Relaxed structures from a DFT study of an As vacancy near the interface of Al2O3 on cation-terminated In0.5Ga0.5As(001)

They can include metastable forms and reference structures, such as a clean host or a free molecule. Learned potentials proposed many of the starting structures, and made any amorphous part.

A periodic cell (Al58As47Ga28H2In28O98, charge -2, net moment 1 μB), relaxed in r2SCAN:
261
Lattice="11.849 0 0 0 11.7451 0 0.4268 0.5867 31.418" pbc="T T T"
In 0.484 0.216 0.135
In 6.498 5.692 0.093
O 7.956 10.864 0.2
In 6.196 0.695 0.332
In 11.417 6.8 0.332
Ga 3.104 3.302 0.409
Ga 9.012 9.49 0.899
Ga 2.969 9.238 0.996
As 10.341 4.703 1.609
As 7.625 7.558 1.719
As 1.849 1.681 1.839
As 4.764 4.512 1.774
As 1.608 7.475 1.884
As 4.599 10.717 1.876
As 10.536 10.973 2.009
In 6.641 2.396 2.864
In 0.143 3.16 3.102
Ga 3.256 5.985 3.168
Ga 8.888 6.059 3.218
In 6.04 9.034 3.244
In 0.09 9.174 3.333
Ga 3.165 0.261 3.377
Ga 8.857 0.547 3.381
As 4.633 1.762 4.631
As 7.583 4.456 4.551
As 1.781 4.598 4.607
As 10.36 7.525 4.642
As 4.435 7.565 4.689
As 7.705 10.474 4.699
As 10.438 1.841 4.775
As 1.785 10.517 4.788
In 6.079 6.023 6.042
In 6.077 0.197 6.148
Ga 3.183 3.166 6.082
In 0.185 6.096 6.08
Ga 9.018 8.989 6.143
In 0.156 0.274 6.174
Ga 9.04 3.276 6.165
Ga 3.114 9.026 6.206
As 1.8 1.732 7.604
As 7.682 1.716 7.596
As 4.474 4.641 7.596
As 10.429 4.687 7.63
As 7.638 7.524 7.584
As 1.722 7.566 7.626
As 10.379 10.502 7.586
As 4.484 10.5 7.651
Ga 3.115 0.243 9.079
Ga 9.025 0.237 9.052
In 0.156 3.167 9.073
In 6.078 3.172 9.065
Ga 3.102 6.096 9.056
Ga 9.039 6.128 9.07
In 6.065 9.004 9.086
In 11.959 9.05 9.076
As 10.391 1.691 10.538
As 1.718 4.678 10.546
As 7.671 4.67 10.533
As 1.707 10.535 10.526
As 7.66 10.507 10.534
As 4.468 1.722 10.551
As 4.452 7.536 10.552
As 10.381 7.575 10.574
Ga 3.039 9.017 11.944
In 11.968 0.229 12.04
In 6.096 0.27 12.006
Ga 3.082 3.208 11.977
Ga 9.036 3.204 11.979
In 6.086 6.115 12.044
Ga 8.994 9.032 12.013
In 11.981 6.118 12.071
As 4.424 10.485 13.34
As 1.68 1.803 13.45
As 7.664 1.799 13.473
As 4.456 4.638 13.473
As 10.387 4.621 13.532
As 1.695 7.636 13.542
As 10.345 10.478 13.483
As 7.665 7.581 13.554
Ga 3.095 12.007 14.718
Ga 9.013 0.277 14.873
Ga 3.081 6.101 14.914
In 6.01 9.132 14.894
In 5.989 3.164 14.999
Ga 9.039 6.07 15.033
In 11.973 3.206 15.083
In 11.811 8.97 15.056
As 1.625 10.689 16.185
As 4.488 1.467 16.33
As 7.466 10.783 16.302
As 4.501 7.561 16.381
As 10.39 1.583 16.478
As 7.661 4.543 16.509
As 1.793 4.706 16.48
As 10.358 7.446 16.681
Ga 2.881 9.038 17.419
Ga 8.741 9.134 17.489
Ga 3.071 2.917 17.615
In 6.428 6.442 17.782
In 0.452 0.484 17.989
Ga 8.917 2.851 17.983
O 1.519 7.976 18.164
In 6.089 0.43 18.279
In 0.426 6.161 18.261
O 7.367 8.172 18.394
O 1.623 2.133 18.598
O 7.893 1.546 18.924
O 4.335 3.342 18.951
H 9.711 3.738 18.986
O 2.772 10.028 19.095
O 8.724 10.178 19.137
O 3.398 6.046 19.525
O 4.312 0.71 19.62
Al 1.329 8.955 19.595
O 5.684 10.219 19.711
O 0.748 4.642 19.792
Al 4.596 4.853 19.784
O 6.097 5.831 19.799
Al 7.195 9.308 19.757
O 11.481 9.342 19.843
O 11.673 11.764 19.926
Al 1.164 2.974 20.079
Al 10.185 10.651 20.11
Al 4.015 10.791 20.137
O 11.823 7.004 20.524
Al 4.376 2.263 20.566
Al 8.048 1.505 20.729
O 6.29 2.226 20.888
O 11.487 2.51 20.854
Al 3.118 6.84 21
O 2.283 8.346 20.966
O 9.606 0.513 21.099
O 2.615 2.951 21.098
O 7.213 8.225 21.205
Al 0.485 5.543 21.26
O 4.77 4.051 21.384
Al 6.219 6.728 21.358
Al 11.008 8.367 21.361
O 9.599 9.589 21.443
O 8.59 3.125 21.501
Al 11.457 0.825 21.579
O 3.18 10.659 21.811
Al 6.725 3.718 21.897
O 7.377 11.952 21.896
Al 10.317 3.304 21.963
O 2.154 5.691 22.014
O 4.573 6.949 21.997
O 4.319 1.242 22.179
O 10.972 4.939 22.237
O 1.25 0.961 22.387
Al 3.095 4.099 22.441
O 6.943 5.463 22.374
O 9.889 7.417 22.485
Al 8.493 8.581 22.51
O 0.342 9.071 22.543
Al 2.158 9.284 22.478
Al 6.009 1.118 22.567
Al 9.015 11.496 22.783
Al 2.882 12.159 22.807
O 10.896 11.467 23.009
O 11.016 2.418 23.326
O 6.538 2.723 23.342
Al 10.268 6.041 23.488
O 1.615 3.773 23.6
O 2.903 8.139 23.636
O 4.165 4.767 23.728
O 8.55 9.99 23.685
Al 1.018 2.094 23.792
Al 3.823 6.589 23.791
Al 11.801 10.243 23.836
O 8.883 1.172 23.923
O 7.616 7.705 23.854
Al 7.26 6.007 24.069
O 1.775 10.349 24.096
O 6.199 0.48 24.323
O 8.946 5.198 24.272
O 2.793 1.32 24.356
Al 7.377 1.785 24.546
O 11.722 6.383 24.465
Al 1.166 5.135 24.695
O 5.281 6.846 24.744
Al 10.309 1.737 24.94
Al 2.38 8.987 25.103
Al 8.168 8.964 25.116
O 2.596 6.013 25.214
O 12.095 1.471 25.251
Al 5.031 4.644 25.279
O 6.782 4.803 25.276
O 10.989 9.577 25.25
O 6.342 9.558 25.382
O 9.449 7.596 25.619
Al 11.362 7.78 25.743
Al 8.54 4.169 25.759
Al 6.08 11.252 25.786
Al 3.685 1.451 25.88
O 10.26 3.42 25.885
Al 5.376 8.188 25.907
O 7.867 2.526 25.999
O 4.544 3.051 26.03
O 1.209 8.341 26.225
O 3.7 8.772 26.236
O 9.751 0.53 26.275
O 1.063 4.338 26.286
O 4.565 11.778 26.471
O 8.56 9.745 26.712
Al 10.258 10.54 26.717
Al 0.709 1.044 26.854
Al 2.593 5.243 26.944
O 4.475 5.383 26.906
O 2.388 1.422 27.14
O 11.092 6.54 27.107
Al 9.321 6.691 27.126
O 6.52 7.523 27.128
O 12.082 11.169 27.087
O 6.951 12.044 27.146
Al 11.496 3.695 27.159
O 8.619 5.102 27.299
Al 8.442 1.301 27.379
Al 2.579 8.145 27.621
Al 4.726 3.64 27.816
O 11.557 2.078 27.898
O 1.874 6.526 27.977
Al 7.592 8.933 28.074
Al 5.539 6.366 28.165
O 10.78 9.47 28.229
O 2.968 3.989 28.27
O 4.805 1.996 28.444
O 4.133 7.596 28.437
Al 5.506 11.921 28.357
O 8.527 2.688 28.5
O 6.12 4.624 28.541
Al 12.08 6.255 28.512
O 8.81 7.555 28.51
O 5.975 9.793 28.453
Al 12.188 10.402 28.645
Al 7.871 4.245 28.735
Al 3.135 1.493 28.773
O 12.026 4.494 28.762
O 1.895 9.478 28.755
O 9.291 12.093 28.81
O 3.779 11.62 29.101
Al 10.669 1.349 29.3
Al 5.172 8.591 29.472
Al 9.931 8.555 29.515
Al 1.712 3.827 29.57
O 8.382 9.611 29.57
O 11.336 7.191 29.74
O 6.173 7.149 29.765
O 11.854 11.764 29.752
O 6.56 12.083 29.808
O 1.911 2.084 29.868
Al 2.968 10.335 29.887
Al 8.13 11.295 29.896
O 8.36 4.811 30.388
O 10.634 2.458 30.674
O 4.134 9.277 30.675
H 4.434 3.035 30.848
O 2.116 4.73 30.976
Ga 9.828 3.976 31.187
O 10.485 8.995 31.182
O 2.152 10.813 31.345

A periodic cell (Al58As47Ga28H2In28O98, charge -2, net moment 1 μB), relaxed in r2SCAN:
261
Lattice="11.849 0 0 0 11.7451 0 0.4268 0.5867 31.418" pbc="T T T"
In 6.577 5.664 0.032
In 0.54 0.113 0.122
Ga 2.726 3.302 0.253
In 11.379 6.534 0.333
O 8.102 10.798 0.279
In 6.867 0.833 0.661
Ga 3.037 9.241 0.932
Ga 9.062 9.318 0.953
As 4.466 4.675 1.53
As 10.134 4.559 1.565
As 1.637 7.428 1.765
As 7.569 7.494 1.776
As 4.65 10.807 1.8
As 1.756 1.662 1.868
As 10.663 10.771 1.999
In 5.923 2.767 2.786
In 11.87 3.212 3.044
Ga 3.15 6.028 3.179
Ga 8.896 5.96 3.197
In 5.957 9.042 3.195
Ga 3.124 0.207 3.333
Ga 9.03 0.3 3.329
In 0.164 8.985 3.326
As 7.485 4.385 4.505
As 1.71 4.571 4.605
As 4.463 1.709 4.738
As 10.387 1.799 4.738
As 10.309 7.476 4.661
As 4.402 7.556 4.693
As 7.668 10.423 4.684
As 1.752 10.463 4.779
In 6.027 5.981 6.014
In 0.104 0.231 6.131
In 6.07 0.177 6.121
Ga 3.055 3.156 6.135
Ga 8.937 3.18 6.121
In 0.129 6.055 6.09
Ga 8.979 8.952 6.146
Ga 3.085 9.004 6.211
As 1.705 1.684 7.634
As 7.626 1.677 7.629
As 4.414 4.629 7.605
As 10.338 4.625 7.599
As 1.681 7.538 7.633
As 7.588 7.475 7.583
As 4.456 10.493 7.647
As 10.336 10.482 7.591
Ga 3.075 0.222 9.08
Ga 8.991 0.204 9.067
In 11.925 3.144 9.069
In 6.016 3.16 9.063
Ga 3.06 6.085 9.068
Ga 8.99 6.085 9.058
In 6.03 8.981 9.068
In 11.922 9.028 9.066
As 7.623 4.641 10.55
As 1.665 4.653 10.542
As 1.669 10.509 10.539
As 7.623 10.472 10.544
As 4.421 1.706 10.561
As 10.344 1.673 10.573
As 4.423 7.527 10.568
As 10.342 7.545 10.562
In 6.066 0.258 11.993
Ga 3.037 3.198 11.975
Ga 8.992 3.188 11.999
Ga 3.014 9.008 11.954
Ga 8.972 9.004 12.008
In 6.054 6.103 12.058
In 11.949 6.109 12.06
In 11.946 11.963 12.055
As 4.4 10.483 13.347
As 1.66 1.797 13.473
As 7.629 1.777 13.485
As 4.41 4.631 13.485
As 10.358 4.621 13.539
As 1.668 7.62 13.545
As 10.315 10.457 13.489
As 7.654 7.561 13.57
Ga 3.083 12.003 14.734
Ga 3.056 6.107 14.927
In 5.992 9.12 14.883
Ga 8.995 12.014 14.875
In 5.971 3.171 14.996
In 11.94 3.207 15.089
Ga 9.019 6.052 15.054
In 11.811 8.975 15.056
As 1.609 10.7 16.195
As 4.486 1.47 16.338
As 7.453 10.762 16.297
As 4.496 7.559 16.382
As 10.365 1.578 16.478
As 7.635 4.54 16.522
As 1.762 4.714 16.489
As 10.373 7.434 16.684
Ga 2.903 9.066 17.405
Ga 8.752 9.12 17.493
Ga 3.073 2.929 17.634
In 6.42 6.452 17.798
In 0.435 0.509 17.993
Ga 8.881 2.83 17.981
O 1.527 8.024 18.157
In 6.086 0.413 18.276
In 0.492 6.209 18.307
O 7.379 8.175 18.401
O 1.622 2.147 18.594
O 7.853 1.517 18.911
O 4.34 3.368 18.944
H 9.665 3.705 18.996
O 2.823 10.05 19.078
O 8.751 10.188 19.108
O 3.385 6.063 19.508
O 4.341 0.738 19.599
Al 1.363 9.017 19.588
O 5.732 10.278 19.669
O 0.74 4.657 19.775
Al 4.587 4.873 19.793
O 6.085 5.857 19.799
Al 7.229 9.325 19.762
O 11.514 9.375 19.837
O 11.661 11.8 19.916
Al 1.165 2.985 20.081
Al 10.195 10.675 20.111
Al 4.045 10.825 20.141
O 11.804 7 20.471
Al 4.403 2.28 20.585
Al 8.028 1.519 20.733
O 11.471 2.543 20.822
O 6.296 2.257 20.878
Al 3.118 6.856 20.994
O 2.282 8.362 20.95
O 9.593 0.53 21.085
O 2.62 2.966 21.094
O 7.213 8.249 21.204
Al 0.473 5.555 21.257
Al 11.024 8.383 21.344
O 4.767 4.063 21.381
Al 6.218 6.751 21.367
O 9.601 9.58 21.402
O 8.586 3.14 21.49
Al 11.44 0.868 21.588
O 3.191 10.67 21.781
Al 6.728 3.733 21.908
O 7.371 11.963 21.891
Al 10.31 3.33 21.954
O 2.142 5.71 21.981
O 4.569 6.972 21.98
O 4.342 1.214 22.173
O 10.961 4.963 22.231
O 1.247 0.973 22.342
Al 3.075 4.125 22.445
O 6.944 5.483 22.373
O 9.915 7.438 22.473
Al 8.516 8.6 22.512
O 0.36 9.089 22.528
Al 2.176 9.296 22.472
Al 6.019 1.102 22.626
Al 9.011 11.531 22.792
Al 2.869 12.163 22.805
O 10.892 11.472 22.979
O 11.025 2.4 23.276
O 6.544 2.727 23.346
Al 10.281 6.077 23.503
O 1.583 3.822 23.576
O 2.921 8.172 23.64
O 4.17 4.792 23.703
O 8.584 10.014 23.672
Al 1.026 2.122 23.76
Al 3.822 6.611 23.83
Al 11.825 10.276 23.815
O 8.897 1.211 23.919
O 7.643 7.741 23.851
Al 7.251 6.052 24.074
O 1.813 10.403 24.056
O 2.753 1.438 24.279
O 8.953 5.234 24.262
O 6.289 0.472 24.35
O 11.752 6.415 24.451
Al 7.394 1.813 24.573
Al 1.183 5.164 24.723
O 5.339 6.87 24.695
Al 10.319 1.736 24.937
Al 8.196 9.011 25.127
Al 2.447 9.065 25.111
O 12.098 1.451 25.206
Al 5.053 4.633 25.237
O 2.628 6.006 25.223
O 11.034 9.617 25.236
O 6.802 4.811 25.253
O 6.394 9.599 25.41
O 9.49 7.643 25.595
Al 8.549 4.195 25.741
Al 11.419 7.827 25.734
Al 3.675 1.481 25.801
O 10.263 3.413 25.824
Al 5.444 8.202 25.883
Al 6.023 11.283 25.85
O 7.87 2.551 26.031
O 4.642 3.026 25.952
O 4.396 11.702 26.148
O 1.271 8.383 26.212
O 3.766 8.741 26.214
O 9.732 0.549 26.298
O 1.064 4.329 26.29
O 8.608 9.783 26.728
Al 10.299 10.562 26.717
Al 0.789 1.053 26.8
O 4.521 5.392 26.857
Al 2.636 5.128 27.009
O 2.433 1.493 27.1
Al 11.472 3.679 27.112
O 11.153 6.61 27.079
Al 9.382 6.733 27.103
O 6.581 7.539 27.101
O 12.119 11.193 27.057
O 8.693 5.136 27.262
O 6.85 12.117 27.257
Al 8.429 1.339 27.425
Al 2.65 8.11 27.599
Al 4.86 3.685 27.728
O 11.601 2.056 27.836
O 1.936 6.479 27.966
Al 5.594 6.39 28.129
Al 7.668 8.963 28.109
O 3.117 3.816 28.179
O 10.856 9.461 28.204
O 4.194 7.591 28.43
O 4.955 2.112 28.47
O 8.55 2.745 28.527
O 6.202 4.686 28.465
Al 12.129 6.228 28.476
O 8.872 7.573 28.507
O 6.095 9.793 28.543
Al 0.447 10.362 28.578
Al 3.136 1.932 28.733
Al 7.934 4.33 28.722
O 11.808 4.501 28.693
O 2.042 9.535 28.681
Al 5.605 12.187 28.663
O 9.316 12.147 28.861
O 3.839 11.87 29.126
Al 10.806 1.263 29.243
Al 10.029 8.538 29.515
Al 5.232 8.589 29.47
O 8.504 9.638 29.592
O 11.46 7.218 29.702
O 11.901 11.663 29.732
O 6.22 7.147 29.752
Al 3.092 10.478 29.798
O 1.783 2.087 29.88
Al 0.694 3.498 30.023
Al 8.201 11.299 29.969
O 6.709 12.231 30.046
O 8.296 4.859 30.391
O 11.024 2.553 30.488
O 4.206 9.363 30.618
H 4.153 3.22 30.675
O 1.544 4.61 31.067
O 10.487 8.832 31.234
Ga 9.257 3.353 31.315
O 2.229 10.805 31.285

A periodic cell (Al58As47Ga28H2In28O98, charge -1), relaxed in r2SCAN:
261
Lattice="11.849 0 0 0 11.7451 0 0.4268 0.5867 31.418" pbc="T T T"
In 6.544 5.636 0.023
In 0.603 0.124 0.134
O 7.99 10.745 0.25
Ga 2.676 3.328 0.256
In 11.32 6.534 0.349
In 6.676 0.748 0.535
Ga 3.043 9.214 0.938
Ga 8.946 9.278 0.923
As 4.434 4.671 1.53
As 10.065 4.609 1.593
As 1.63 7.417 1.756
As 7.534 7.456 1.796
As 4.621 10.812 1.824
As 1.736 1.69 1.894
As 10.62 10.711 1.928
In 5.96 2.769 2.742
In 11.854 3.312 2.995
Ga 3.139 6.036 3.183
Ga 8.935 5.994 3.245
In 5.944 9.027 3.175
In 0.167 8.97 3.321
Ga 3.116 0.247 3.364
Ga 9.376 11.734 3.672
As 7.482 4.408 4.509
As 1.704 4.587 4.62
As 4.47 1.766 4.727
As 10.305 7.523 4.704
As 4.392 7.572 4.699
As 7.621 10.423 4.729
As 10.415 1.856 4.752
As 1.736 10.481 4.771
In 6.023 5.992 6.018
Ga 3.057 3.179 6.144
Ga 8.891 3.193 6.145
In 0.124 6.073 6.106
In 6.035 0.242 6.151
In 0.131 0.25 6.175
Ga 3.068 9.019 6.212
Ga 8.99 8.973 6.204
As 4.412 4.65 7.616
As 10.329 4.632 7.597
As 7.574 7.493 7.592
As 1.679 7.554 7.643
As 4.444 10.506 7.645
As 10.342 10.512 7.621
As 1.71 1.719 7.654
As 7.619 1.691 7.659
Ga 3.07 0.232 9.092
Ga 8.989 0.221 9.1
In 6.006 3.184 9.085
In 11.913 3.167 9.088
Ga 3.058 6.101 9.08
Ga 8.987 6.099 9.062
In 6.018 9.001 9.082
In 11.925 9.037 9.087
As 1.665 4.667 10.55
As 1.669 10.521 10.55
As 4.417 1.716 10.568
As 10.345 1.688 10.589
As 7.624 4.659 10.556
As 4.422 7.539 10.576
As 10.341 7.551 10.568
As 7.619 10.482 10.555
In 6.063 0.269 12.006
Ga 3.033 3.207 11.985
Ga 8.991 3.204 12.011
Ga 3.015 9.018 11.965
Ga 8.97 9.01 12.017
In 11.947 0.228 12.07
In 6.055 6.116 12.069
In 11.948 6.117 12.073
As 4.402 10.49 13.355
As 1.661 1.804 13.483
As 7.631 1.786 13.489
As 4.415 4.635 13.487
As 10.362 4.625 13.549
As 1.67 7.627 13.55
As 10.316 10.462 13.494
As 7.659 7.567 13.578
Ga 3.084 12.009 14.741
Ga 3.061 6.11 14.928
In 5.996 9.127 14.887
Ga 8.998 12.021 14.881
In 5.973 3.176 15.005
In 11.939 3.206 15.103
Ga 9.025 6.055 15.063
In 11.813 8.979 15.061
As 1.611 10.702 16.199
As 4.495 1.466 16.342
As 7.461 10.764 16.301
As 4.503 7.56 16.38
As 10.367 1.574 16.495
As 7.645 4.536 16.528
As 1.775 4.709 16.489
As 10.383 7.434 16.686
Ga 2.914 9.066 17.401
Ga 8.766 9.121 17.491
Ga 3.082 2.921 17.637
In 6.428 6.451 17.791
In 0.44 0.498 18.007
Ga 8.882 2.826 18
O 1.54 8.019 18.148
In 6.095 0.408 18.277
In 0.506 6.203 18.296
O 7.392 8.171 18.393
O 1.629 2.138 18.594
O 7.851 1.516 18.936
O 4.352 3.354 18.948
H 9.663 3.7 19.017
O 2.831 10.05 19.078
O 8.758 10.19 19.11
O 3.38 6.043 19.506
O 4.36 0.73 19.616
Al 1.371 9.012 19.576
O 5.744 10.271 19.669
O 0.738 4.645 19.766
Al 4.594 4.864 19.788
O 6.086 5.854 19.791
Al 7.238 9.317 19.752
O 11.521 9.371 19.82
O 11.672 11.796 19.943
Al 1.173 2.979 20.078
Al 10.203 10.673 20.115
Al 4.059 10.814 20.141
O 11.816 6.993 20.464
Al 4.408 2.275 20.591
Al 8.029 1.515 20.757
O 11.492 2.532 20.844
O 6.302 2.254 20.916
O 2.289 8.353 20.938
Al 3.117 6.842 20.989
O 9.593 0.527 21.11
O 2.626 2.955 21.09
Al 0.479 5.545 21.245
O 7.221 8.243 21.197
Al 11.033 8.376 21.326
O 4.769 4.061 21.383
Al 6.221 6.746 21.354
O 9.618 9.571 21.396
O 8.596 3.134 21.516
Al 11.455 0.863 21.611
O 3.217 10.657 21.791
Al 6.745 3.731 21.93
O 7.372 11.977 21.947
Al 10.323 3.32 21.965
O 2.144 5.692 21.986
O 4.572 6.957 21.971
O 4.341 1.232 22.195
O 10.981 4.95 22.236
O 1.275 0.958 22.384
Al 3.096 4.113 22.433
O 6.947 5.484 22.369
O 9.925 7.431 22.461
Al 8.528 8.597 22.494
O 0.366 9.091 22.511
Al 2.185 9.285 22.457
Al 6.017 1.128 22.656
Al 9.011 11.547 22.817
Al 2.899 12.136 22.829
O 10.895 11.48 23.008
O 11.03 2.385 23.293
O 6.561 2.739 23.386
Al 10.29 6.073 23.489
O 1.63 3.779 23.596
O 2.92 8.145 23.616
O 4.182 4.781 23.705
O 8.594 10.012 23.663
Al 1.055 2.096 23.783
Al 3.834 6.595 23.81
O 7.652 7.742 23.839
Al 11.836 10.265 23.806
O 8.875 1.201 23.985
Al 7.243 6.059 24.065
O 1.822 10.369 24.059
O 8.958 5.231 24.243
O 6.215 0.51 24.423
O 2.825 1.308 24.37
O 11.761 6.402 24.443
Al 7.373 1.824 24.644
Al 1.197 5.151 24.703
O 5.349 6.879 24.674
Al 10.336 1.726 24.947
Al 2.433 9.009 25.087
Al 8.209 8.999 25.101
O 12.118 1.447 25.217
Al 5.061 4.62 25.235
O 6.809 4.814 25.247
O 2.625 6.014 25.206
O 11.049 9.606 25.228
O 6.399 9.607 25.391
O 9.505 7.635 25.568
Al 8.565 4.207 25.709
Al 11.429 7.81 25.717
O 10.27 3.405 25.836
Al 3.746 1.452 25.893
Al 5.442 8.213 25.857
Al 6.13 11.275 25.918
O 4.668 3.02 25.965
O 7.887 2.578 26.1
O 1.27 8.366 26.216
O 3.764 8.761 26.194
O 9.773 0.554 26.338
O 1.07 4.33 26.28
O 4.608 11.808 26.558
O 8.614 9.771 26.697
Al 10.314 10.544 26.697
Al 0.822 1.034 26.797
O 4.497 5.398 26.834
Al 2.623 5.138 27
O 2.45 1.49 27.127
Al 11.497 3.665 27.107
O 11.158 6.613 27.075
Al 9.397 6.747 27.081
O 6.573 7.535 27.075
O 12.144 11.176 27.057
O 8.691 5.155 27.221
O 6.994 12.112 27.273
Al 8.486 1.364 27.462
Al 2.645 8.11 27.592
Al 4.828 3.693 27.729
O 11.624 2.037 27.827
O 1.928 6.48 27.968
Al 5.56 6.412 28.105
Al 7.652 8.949 28.07
O 3.093 3.833 28.185
O 10.849 9.461 28.19
O 6.161 4.716 28.437
O 4.183 7.599 28.419
O 4.931 2.131 28.481
Al 12.121 6.232 28.483
O 8.861 7.562 28.487
O 6.067 9.784 28.469
Al 5.498 12.153 28.489
O 8.527 2.824 28.644
Al 0.466 10.32 28.562
Al 7.881 4.453 28.653
O 11.777 4.503 28.687
O 2.056 9.516 28.686
Al 3.109 1.958 28.782
O 9.325 12.219 28.923
Al 10.907 1.184 29.232
O 3.756 11.92 29.191
Al 10.011 8.539 29.496
Al 5.227 8.603 29.452
O 8.489 9.65 29.529
O 6.219 7.161 29.733
O 11.453 7.233 29.702
O 11.959 11.602 29.748
Al 3.071 10.485 29.82
O 1.707 2.113 29.892
Al 8.137 11.295 29.92
O 6.607 12.169 29.945
Al 0.601 3.513 30.053
O 8.236 4.84 30.345
O 10.928 2.521 30.431
O 4.218 9.381 30.613
Ga 8.913 2.963 30.659
H 4.075 3.222 30.66
O 1.471 4.614 31.094
O 10.429 8.834 31.221
O 2.213 10.77 31.322
